Relaxed surfaces of Sc2Ni3Ru (P63/mmc)

Miller indices refer to the conventional cell with roughly a = 4.9 Å, c = 8.4 Å. A slab's termination, or an adsorbate's site, needn't be the most stable one. Unless it was free, the lattice is the bulk crystal's, which may come from another functional.

A (10-10) slab (18 Ni, 6 Ru and 12 Sc atoms, net moment 3.7 μB), relaxed in r2SCAN:
36
Lattice="4.8367 0 0 0 8.3398 0 0 0 26.1056" pbc="T T F"
Sc 0 4.625 7.452
Ni 2.418 6.255 7.512
Sc 0 7.884 7.452
Ni 1.166 2.085 8.294
Ni 3.671 2.085 8.294
Ru 2.418 0.006 8.791
Ru 2.418 4.164 8.791
Ni 1.177 6.255 9.546
Ni 3.66 6.255 9.546
Sc 0 0.551 10.254
Ni 2.418 2.085 10.327
Sc 0 3.619 10.254
Sc 2.418 4.739 11.644
Ni 0 6.255 11.625
Sc 2.418 7.771 11.644
Ni 1.231 2.085 12.367
Ni 3.606 2.085 12.367
Ru 0 0 13.053
Ru 0 4.17 13.053
Ni 1.231 6.255 13.738
Ni 3.606 6.255 13.738
Sc 2.418 0.569 14.461
Ni 0 2.085 14.481
Sc 2.418 3.601 14.461
Ni 2.418 6.255 15.778
Sc 0 4.721 15.852
Sc 0 7.789 15.852
Ni 1.177 2.085 16.559
Ni 3.66 2.085 16.559
Ru 2.418 4.176 17.315
Ru 2.418 8.334 17.315
Ni 1.166 6.255 17.811
Ni 3.671 6.255 17.811
Ni 2.418 2.085 18.594
Sc 0 0.456 18.654
Sc 0 3.714 18.654

A (10-12) slab (24 Ni, 8 Ru and 16 Sc atoms, net moment 8 μB), relaxed in r2SCAN:
48
Lattice="4.8367 0 0 0 11.821 0 0 0 26.532" pbc="T T F"
Sc 0 3.793 7.669
Ni 1.194 1.101 8.082
Ni 3.643 1.101 8.082
Sc 2.418 10.336 8.159
Ni 0 6.489 8.604
Ru 0 8.853 8.815
Ru 2.418 2.995 8.869
Sc 2.418 7.332 9.231
Ni 0 11.321 9.299
Ni 1.187 4.89 9.863
Ni 3.65 4.89 9.863
Sc 0 2.315 10.256
Sc 2.418 0.525 10.438
Ni 1.242 9.792 10.746
Ni 3.595 9.792 10.746
Sc 0 7.285 11.151
Ni 2.418 3.408 11.374
Ru 2.418 5.897 11.789
Ru 0 11.736 11.802
Ni 2.418 8.354 12.236
Sc 0 4.506 12.384
Ni 1.23 1.894 12.784
Ni 3.607 1.894 12.784
Sc 2.418 11.161 13.175
Sc 0 9.406 13.357
Ni 1.188 6.852 13.748
Ni 3.648 6.852 13.748
Sc 2.418 4.239 14.148
Ni 0 0.392 14.296
Ru 0 2.849 14.743
Ru 2.418 8.83 14.73
Ni 0 5.338 15.158
Sc 2.418 1.461 15.381
Ni 1.176 10.775 15.786
Ni 3.661 10.775 15.786
Sc 0 8.221 16.094
Sc 2.418 6.431 16.276
Ni 1.231 3.856 16.669
Ni 3.606 3.856 16.669
Ni 2.418 9.245 17.233
Sc 0 1.413 17.301
Ru 0 5.751 17.663
Ru 2.418 11.714 17.717
Ni 2.418 2.257 17.928
Ni 1.224 7.645 18.45
Ni 3.612 7.645 18.45
Sc 0 10.231 18.373
Sc 2.418 4.953 18.863

A (0001) slab (12 Ni, 4 Ru and 8 Sc atoms, net moment 2.9 μB), relaxed in r2SCAN with the first 8 atoms held:
24
Lattice="4.8367 0 0 -2.4184 4.1887 0 0 0 30.0565" pbc="T T F"
Ru 0 0 12.182
Sc 2.418 1.396 12.743
Ni 0 1.414 14.267
Ni -1.194 3.482 14.267
Ni 1.194 3.482 14.267
Sc 2.418 1.396 15.79
Ru 0 0 16.352
Sc 0 2.792 16.913
Sc 2.418 1.396 7.385
Ru 0 0 8.007
Sc 0 2.792 8.641
Ni 1.227 0.708 10.102
Ni 3.61 0.708 10.102
Ni 2.418 2.773 10.102
Sc 0 2.792 11.645
Ni 1.23 0.71 18.432
Ni 3.607 0.71 18.432
Ni 2.418 2.768 18.432
Sc 0 2.792 20.009
Ru 0 0 20.463
Sc 2.418 1.396 21.291
Ni 0 1.407 22.447
Ni -1.2 3.485 22.447
Ni 1.2 3.485 22.447

A (20-21) slab (36 Ni, 12 Ru and 24 Sc atoms, net moment 8.7 μB), relaxed in r2SCAN with the first 33 atoms held:
72
Lattice="4.8367 0 0 2.4184 17.1975 0 0 0 27.4912" pbc="T T F"
Ni 1.225 0.154 11.536
Ni 3.612 0.154 11.536
Sc 2.418 2.889 11.513
Ni 2.418 8.746 11.562
Ru 2.418 15.157 11.714
Ni 4.837 4.37 11.866
Sc 4.837 10.228 11.916
Ni 3.643 12.963 11.892
Ni 6.031 12.963 11.892
Sc 2.418 5.843 12.255
Ru 4.837 2.004 12.73
Sc 4.837 15.362 13.205
Sc 2.418 10.977 13.544
Ni 1.225 8.243 13.568
Ni 3.612 8.243 13.568
Ni 2.418 16.835 13.594
Ru 4.837 6.048 13.746
Sc 2.418 1.119 13.947
Ni 1.225 3.854 13.924
Ni 3.612 3.854 13.924
Ni 4.837 12.459 13.898
Sc 2.418 13.932 14.286
Ru 4.837 10.093 14.761
Sc 2.418 6.253 15.237
Sc 4.837 1.869 15.575
Ni 4.837 7.726 15.625
Ni 3.612 16.331 15.599
Ni 6.061 16.331 15.599
Ru 4.837 14.137 15.777
Ni 2.418 3.35 15.929
Sc 2.418 9.208 15.979
Ni 3.612 11.942 15.955
Ni 6.061 11.942 15.955
Sc 4.837 3.944 7.585
Ni 2.418 5.313 7.875
Sc 4.837 7.038 8.191
Ru 2.418 2.912 8.799
Sc 2.418 16.433 9.246
Sc 4.837 11.823 9.373
Ni 2.418 0.64 9.55
Ru 2.418 7.091 9.589
Ni 3.67 9.244 9.61
Ni 6.004 9.244 9.61
Ni 1.182 4.904 9.857
Ni 3.655 4.904 9.857
Ni 2.418 13.535 9.87
Sc 4.837 2.211 9.976
Sc 4.837 14.851 10.31
Ru 2.418 11.15 10.613
Sc 4.837 7.264 11.156
Sc 4.837 4.819 16.329
Ru 2.418 0.979 16.835
Sc 2.418 14.346 17.281
Ni 1.173 7.177 17.637
Ni 3.664 7.177 17.637
Sc 4.837 9.956 17.61
Ni 4.837 15.843 17.63
Ni 1.164 2.84 17.875
Ni 3.673 2.84 17.875
Ru 2.418 4.985 17.888
Ni 2.418 11.394 17.9
Sc 4.837 0.176 18.197
Sc 4.837 12.942 18.522
Ru 2.418 8.992 18.852
Sc 4.837 5.072 19.302
Ni 3.63 15.181 19.492
Ni 6.043 15.181 19.492
Ni 2.418 6.681 19.629
Ru 2.418 13.036 19.694
Ni 3.657 10.859 19.869
Ni 6.016 10.859 19.869
Sc 4.837 8.229 20.056
